Relaxed surfaces of KAs4O6Cl (P6/mmm)

Miller indices refer to the conventional cell with roughly a = 5.2 Å, c = 8.7 Å. A slab's termination, or an adsorbate's site, needn't be the most stable one. Unless it was free, the lattice is the bulk crystal's, which may come from another functional.

A (0001) slab (16 As, 4 Cl, 4 K and 24 O atoms), relaxed in r2SCAN+rVV10:
48
Lattice="5.2797 0 0 0 9.1446 0 0 0 33.1492" pbc="T T F"
Cl 0 0 8.734
As 2.64 1.494 9.668
As 0 3.013 9.66
As 0 6.131 9.66
As 2.64 7.651 9.668
O 1.346 2.336 10.631
O 3.934 2.336 10.631
O 0 4.572 10.581
O 1.346 6.809 10.631
O 3.934 6.809 10.631
O 2.64 0 10.675
K 0 0 12.144
K 2.64 4.572 12.282
O 2.64 0 13.796
O 1.32 2.286 13.798
O 3.96 2.286 13.798
O 0 4.572 13.8
O 1.32 6.859 13.798
O 3.96 6.859 13.798
As 2.64 1.522 14.766
As 0 3.046 14.77
As 0 6.098 14.77
As 2.64 7.622 14.766
Cl 2.64 4.572 16.533
Cl 0 0 16.616
As 2.64 1.526 18.38
As 0 3.05 18.383
As 0 6.095 18.383
As 2.64 7.619 18.38
O 2.64 0 19.349
O 1.32 2.287 19.351
O 3.96 2.287 19.351
O 0 4.572 19.353
O 1.32 6.858 19.351
O 3.96 6.858 19.351
K 0 0 20.867
K 2.64 4.572 21.005
O 1.294 2.237 22.518
O 3.986 2.237 22.518
O 0 4.572 22.474
O 1.294 6.908 22.518
O 3.986 6.908 22.518
O 2.64 0 22.568
As 2.64 1.559 23.49
As 0 3.078 23.481
As 0 6.066 23.481
As 2.64 7.586 23.49
Cl 2.64 4.572 24.415

A (0001) slab (24 As, 6 Cl, 6 K and 36 O atoms), relaxed in r2SCAN+rVV10 with the first 26 atoms held:
72
Lattice="5.2797 0 0 0 9.1446 0 0 0 41.9438" pbc="T T F"
Cl 0 0 16.575
Cl 2.64 4.572 16.575
As 2.64 1.524 18.379
As 0 3.048 18.379
As 0 6.096 18.379
As 2.64 7.621 18.379
O 2.64 0 19.373
O 1.32 2.286 19.373
O 3.96 2.286 19.373
O 0 4.572 19.373
O 1.32 6.858 19.373
O 3.96 6.858 19.373
K 0 0 20.972
K 2.64 4.572 20.972
O 2.64 0 22.57
O 1.32 2.286 22.57
O 3.96 2.286 22.57
O 0 4.572 22.57
O 1.32 6.858 22.57
O 3.96 6.858 22.57
As 2.64 1.524 23.564
As 0 3.048 23.564
As 0 6.096 23.564
As 2.64 7.621 23.564
Cl 0 0 25.369
Cl 2.64 4.572 25.369
Cl 0 0 8.739
As 2.64 1.494 9.67
As 0 3.014 9.663
As 0 6.131 9.663
As 2.64 7.651 9.67
O 1.346 2.335 10.634
O 3.934 2.335 10.634
O 0 4.572 10.585
O 1.346 6.809 10.634
O 3.934 6.809 10.634
O 2.64 0 10.678
K 0 0 12.15
K 2.64 4.572 12.283
O 2.64 0 13.799
O 1.321 2.288 13.803
O 3.959 2.288 13.803
O 0 4.572 13.807
O 1.321 6.857 13.803
O 3.959 6.857 13.803
As 2.64 1.521 14.771
As 0 3.045 14.775
As 0 6.1 14.775
As 2.64 7.624 14.771
As 2.64 1.527 27.169
As 0 3.051 27.172
As 0 6.093 27.172
As 2.64 7.617 27.169
O 2.64 0 28.136
O 1.319 2.285 28.141
O 3.961 2.285 28.141
O 0 4.572 28.144
O 1.319 6.86 28.141
O 3.961 6.86 28.141
K 0 0 29.661
K 2.64 4.572 29.794
O 1.294 2.237 31.31
O 3.986 2.237 31.31
O 0 4.572 31.266
O 1.294 6.908 31.31
O 3.986 6.908 31.31
O 2.64 0 31.359
As 2.64 1.559 32.281
As 0 3.078 32.273
As 0 6.066 32.273
As 2.64 7.586 32.281
Cl 2.64 4.572 33.205
